Monoclinic AuCdAlS3 from first principles

This crystal was modelled from CuCdAlS3 (Cm; itself a constructed crystal) by replacing Cu by Au.

Our DFT code relaxed the cell in HSE06, with our DFT code's soft PAW datasets, plane waves to 420 eV, Gaussian smearing of 0.02 eV, and energies, forces and stresses corrected to twice the k-points along each axis by r2SCAN's change. A copy was also relaxed with r2SCAN (our DFT code) and r2SCAN+SOC (our DFT code).

Computing times, on virtual CPUs of a shared AMD EPYC server
Method | k-points | One run
HSE06 (our DFT code) | 4×3×4 | 74 s on 1 CPU
r2SCAN (our DFT code) | 7×5×7 | 96 s on 1 CPU
r2SCAN+SOC (our DFT code) | 7×5×7 | 2.3 min on 1 CPU
TASK (GPAW) | 7×5×7 | not given
DD-r2SCANH (VASP) | 4×3×4 | not given
One run is the wall time to compute the 6-atom cell from scratch, at fixed geometry with those k-points, plus any analysis of its bands, orbitals and charges, which differs between methods. One run of DD-r2SCANH (VASP) leaves out the run for its permittivity. Semilocal runs correct the energies, forces and stresses of HSE06 (our DFT code) for a coarse k-mesh, and a single run's time leaves them out.

A machine-learned potential finds that this structure, once disturbed, distorts and gains at least 13 meV per atom. The formation energy's elemental references include the S8 molecule. The HSE06 k-mesh is coarse, which can put its gap about 0.05 eV off.

The crystal is monoclinic (Cm). Its primitive cell in fractional coordinates:
a, b, c = 3.938, 5.766, 6.935 Å; α, β, γ = 114.82°, 106.49°, 90°
Al 0.3474 0.3858 0.6949
S 0.8412 0.157 0.6824
S 0.5048 0.7488 0.0095
S 0.1867 0.4198 0.3735
Au 0.9689 0.9659 0.9379
Cd 0.6812 0.6829 0.3625

At 0 K, HSE06 finds it unstable, with imaginary vibration at the zone centre (down to 29i cm⁻¹).

Property | HSE06 | r2SCAN | r2SCAN+SOC
Band gap (eV) | 1.47 | 0.95 | 0.90
Formation energy (eV/atom) | −0.713 | −0.744 | −0.737
Volume per atom (Å³) | 22.62 | 22.49 | 22.41
Harmonic-mean electron mass (m_e) | n/a | 0.199 | 0.200
Highest TO phonon at Γ (cm⁻¹) | 477 | 476 | n/a

In HSE06 the gap is direct. Local-orbital PBEsol in the program CP2K disagrees on the band gap, giving 0.28 eV. PBEsol in our DFT code disagrees on the band gap, giving 0.41 eV.